Relaxed structures from a DFT study of NH2N adsorbed on Ni(111)

They can include metastable forms and reference structures, such as a clean host or a free molecule. Learned potentials proposed many of the starting structures, and made any amorphous part.

A slab (H2N2Ni64, net moment 38.5 μB), relaxed in rev-vdW-DF2 with the first 32 atoms held:
68
Lattice="9.8909 0 0 -4.9455 8.5658 0 0 0 22.5" pbc="T T F"
Ni 0 0 6
Ni 2.473 0 6
Ni 4.946 0 6
Ni 7.418 0 6
Ni -1.236 2.141 6
Ni 1.236 2.141 6
Ni 3.709 2.141 6
Ni 6.182 2.141 6
Ni -2.473 4.283 6
Ni 0 4.283 6
Ni 2.473 4.283 6
Ni 4.946 4.283 6
Ni -3.709 6.424 6
Ni -1.236 6.424 6
Ni 1.236 6.424 6
Ni 3.709 6.424 6
Ni 0 1.428 8.019
Ni 2.473 1.428 8.019
Ni 4.946 1.428 8.019
Ni 7.418 1.428 8.019
Ni -1.236 3.569 8.019
Ni 1.236 3.569 8.019
Ni 3.709 3.569 8.019
Ni 6.182 3.569 8.019
Ni -2.473 5.71 8.019
Ni 0 5.71 8.019
Ni 2.473 5.71 8.019
Ni 4.946 5.71 8.019
Ni -3.709 7.852 8.019
Ni -1.236 7.852 8.019
Ni 1.236 7.852 8.019
Ni 3.709 7.852 8.019
Ni 1.242 0.714 10.03
Ni 3.712 0.712 10.036
Ni 6.186 0.713 10.028
Ni 8.66 0.714 10.027
Ni 0.015 2.846 10.045
Ni 2.476 2.85 10.03
Ni 7.424 2.853 10.027
Ni -1.232 4.993 10.027
Ni 1.239 4.991 10.027
Ni 3.718 4.99 10.027
Ni 6.188 4.993 10.03
Ni 0.002 7.135 10.028
Ni 2.479 7.134 10.032
Ni 4.956 7.133 10.027
Ni 4.938 2.843 10.053
Ni -2.466 7.151 10.053
Ni -1.228 2.138 12.027
Ni 6.201 2.137 12.024
Ni -2.462 4.277 12.03
Ni 0.007 4.277 12.027
Ni 2.48 4.323 12.013
Ni 4.961 4.285 12.029
Ni -1.223 6.41 12.024
Ni 1.245 6.418 12.029
Ni 3.719 6.418 12.032
Ni 6.188 6.41 12.029
Ni 0.047 8.539 12.017
Ni 4.914 8.539 12.013
Ni 2.482 8.561 12.029
Ni 1.234 2.143 12.119
Ni 3.75 2.163 12.121
Ni -2.472 8.521 12.122
N 2.518 1.403 13.247
N 2.511 1.407 14.601
H 1.77 0.841 15.019
H 2.638 2.332 15.019

A slab (H2N2Ni64, net moment 38.6 μB), relaxed in rev-vdW-DF2 with the first 32 atoms held:
68
Lattice="9.8909 0 0 -4.9455 8.5658 0 0 0 22.5" pbc="T T F"
Ni 0 0 6
Ni 2.473 0 6
Ni 4.946 0 6
Ni 7.418 0 6
Ni -1.236 2.141 6
Ni 1.236 2.141 6
Ni 3.709 2.141 6
Ni 6.182 2.141 6
Ni -2.473 4.283 6
Ni 0 4.283 6
Ni 2.473 4.283 6
Ni 4.946 4.283 6
Ni -3.709 6.424 6
Ni -1.236 6.424 6
Ni 1.236 6.424 6
Ni 3.709 6.424 6
Ni 0 1.428 8.019
Ni 2.473 1.428 8.019
Ni 4.946 1.428 8.019
Ni 7.418 1.428 8.019
Ni -1.236 3.569 8.019
Ni 1.236 3.569 8.019
Ni 3.709 3.569 8.019
Ni 6.182 3.569 8.019
Ni -2.473 5.71 8.019
Ni 0 5.71 8.019
Ni 2.473 5.71 8.019
Ni 4.946 5.71 8.019
Ni -3.709 7.852 8.019
Ni -1.236 7.852 8.019
Ni 1.236 7.852 8.019
Ni 3.709 7.852 8.019
Ni 1.242 0.719 10.041
Ni 3.714 0.711 10.03
Ni 6.19 0.713 10.031
Ni 8.663 0.722 10.042
Ni 2.469 2.846 10.046
Ni 0.004 2.853 10.014
Ni 4.951 2.853 10.031
Ni 7.432 2.851 10.041
Ni -1.227 4.991 10.039
Ni 1.23 4.988 10.047
Ni 3.709 4.992 10.025
Ni 6.186 4.994 10.022
Ni -2.468 7.135 10.031
Ni 0.005 7.134 10.031
Ni 2.478 7.136 10.031
Ni 4.95 7.137 10.023
Ni 3.729 2.132 12.028
Ni 6.186 2.137 12.031
Ni 2.515 4.298 12.018
Ni 4.951 4.28 12.027
Ni 7.386 4.303 12.014
Ni -3.705 6.421 12.027
Ni -1.233 6.432 12.029
Ni 1.245 6.431 12.029
Ni 3.715 6.422 12.027
Ni 4.955 8.519 12.014
Ni -2.455 8.556 12.029
Ni 0.011 8.563 12.032
Ni 2.477 8.561 12.031
Ni 1.271 2.113 12.118
Ni 8.648 2.13 12.123
Ni -0.005 4.312 12.116
N 0.04 2.869 13.252
N 0.019 2.872 14.603
H 0.235 1.971 15.034
H -0.765 3.381 15.016

A slab (H2N2Ni64, net moment 38.8 μB), relaxed in rev-vdW-DF2 with the first 32 atoms held:
68
Lattice="9.8909 0 0 -4.9455 8.5658 0 0 0 22.5" pbc="T T F"
Ni 0 0 6
Ni 2.473 0 6
Ni 4.946 0 6
Ni 7.418 0 6
Ni -1.236 2.141 6
Ni 1.236 2.141 6
Ni 3.709 2.141 6
Ni 6.182 2.141 6
Ni -2.473 4.283 6
Ni 0 4.283 6
Ni 2.473 4.283 6
Ni 4.946 4.283 6
Ni -3.709 6.424 6
Ni -1.236 6.424 6
Ni 1.236 6.424 6
Ni 3.709 6.424 6
Ni 0 1.428 8.019
Ni 2.473 1.428 8.019
Ni 4.946 1.428 8.019
Ni 7.418 1.428 8.019
Ni -1.236 3.569 8.019
Ni 1.236 3.569 8.019
Ni 3.709 3.569 8.019
Ni 6.182 3.569 8.019
Ni -2.473 5.71 8.019
Ni 0 5.71 8.019
Ni 2.473 5.71 8.019
Ni 4.946 5.71 8.019
Ni -3.709 7.852 8.019
Ni -1.236 7.852 8.019
Ni 1.236 7.852 8.019
Ni 3.709 7.852 8.019
Ni 1.242 0.713 10.021
Ni 3.713 0.715 10.021
Ni 6.194 0.711 10.048
Ni 8.652 0.709 10.048
Ni 7.423 2.846 10.033
Ni 2.477 2.853 10.024
Ni -1.23 4.987 10.028
Ni 1.241 4.991 10.023
Ni 3.712 4.991 10.023
Ni 6.185 4.987 10.028
Ni -2.468 7.133 10.03
Ni 0.008 7.132 10.023
Ni 4.947 7.132 10.023
Ni -0.009 2.84 10.052
Ni 4.963 2.841 10.053
Ni 2.478 7.154 10.059
Ni 1.265 2.135 12.027
Ni 3.693 2.138 12.027
Ni -2.469 4.324 12.014
Ni 0.018 4.288 12.022
Ni 2.477 4.28 12.026
Ni 4.936 4.289 12.021
Ni -3.702 6.418 12.028
Ni -1.231 6.418 12.029
Ni 1.229 6.398 12.02
Ni 3.729 6.399 12.021
Ni -4.886 8.535 12.002
Ni -0.048 8.537 12
Ni -2.467 8.558 12.028
Ni -1.154 2.167 12.113
Ni 6.113 2.17 12.114
Ni 2.477 8.494 12.177
N 7.428 1.537 13.206
N 7.424 0.537 14.157
H 8.288 0.448 14.699
H 6.556 0.452 14.694

A slab (H2N2Ni64, net moment 38.6 μB), relaxed in rev-vdW-DF2 with the first 32 atoms held:
68
Lattice="9.8909 0 0 -4.9455 8.5658 0 0 0 22.5" pbc="T T F"
Ni 0 0 6
Ni 2.473 0 6
Ni 4.946 0 6
Ni 7.418 0 6
Ni -1.236 2.141 6
Ni 1.236 2.141 6
Ni 3.709 2.141 6
Ni 6.182 2.141 6
Ni -2.473 4.283 6
Ni 0 4.283 6
Ni 2.473 4.283 6
Ni 4.946 4.283 6
Ni -3.709 6.424 6
Ni -1.236 6.424 6
Ni 1.236 6.424 6
Ni 3.709 6.424 6
Ni 0 1.428 8.019
Ni 2.473 1.428 8.019
Ni 4.946 1.428 8.019
Ni 7.418 1.428 8.019
Ni -1.236 3.569 8.019
Ni 1.236 3.569 8.019
Ni 3.709 3.569 8.019
Ni 6.182 3.569 8.019
Ni -2.473 5.71 8.019
Ni 0 5.71 8.019
Ni 2.473 5.71 8.019
Ni 4.946 5.71 8.019
Ni -3.709 7.852 8.019
Ni -1.236 7.852 8.019
Ni 1.236 7.852 8.019
Ni 3.709 7.852 8.019
Ni 1.242 0.71 10.031
Ni 3.714 0.707 10.031
Ni 6.186 0.711 10.031
Ni 8.659 0.716 10.025
Ni 0.007 2.863 10.046
Ni 2.478 2.852 10.03
Ni 4.952 2.853 10.031
Ni 7.423 2.865 10.048
Ni -1.232 4.994 10.014
Ni 1.235 4.988 10.041
Ni 3.714 4.994 10.031
Ni 6.192 4.992 10.039
Ni -2.462 7.128 10.041
Ni -0.003 7.127 10.042
Ni 2.476 7.135 10.023
Ni 4.95 7.136 10.022
Ni 1.255 2.129 12.028
Ni 3.717 2.133 12.033
Ni 6.181 2.13 12.03
Ni 8.663 2.097 12.018
Ni 2.491 4.272 12.029
Ni 4.941 4.276 12.029
Ni 1.282 6.439 12.014
Ni 3.715 6.422 12.027
Ni 6.148 6.442 12.014
Ni -4.94 8.562 12.027
Ni -2.466 8.564 12.031
Ni 0.007 8.564 12.031
Ni 2.478 8.562 12.027
Ni 0.042 4.266 12.117
Ni 7.391 4.273 12.117
Ni -1.23 6.436 12.123
N -1.227 4.955 13.252
N -1.235 4.97 14.603
H -0.345 5.229 15.032
H -2.065 5.398 15.019
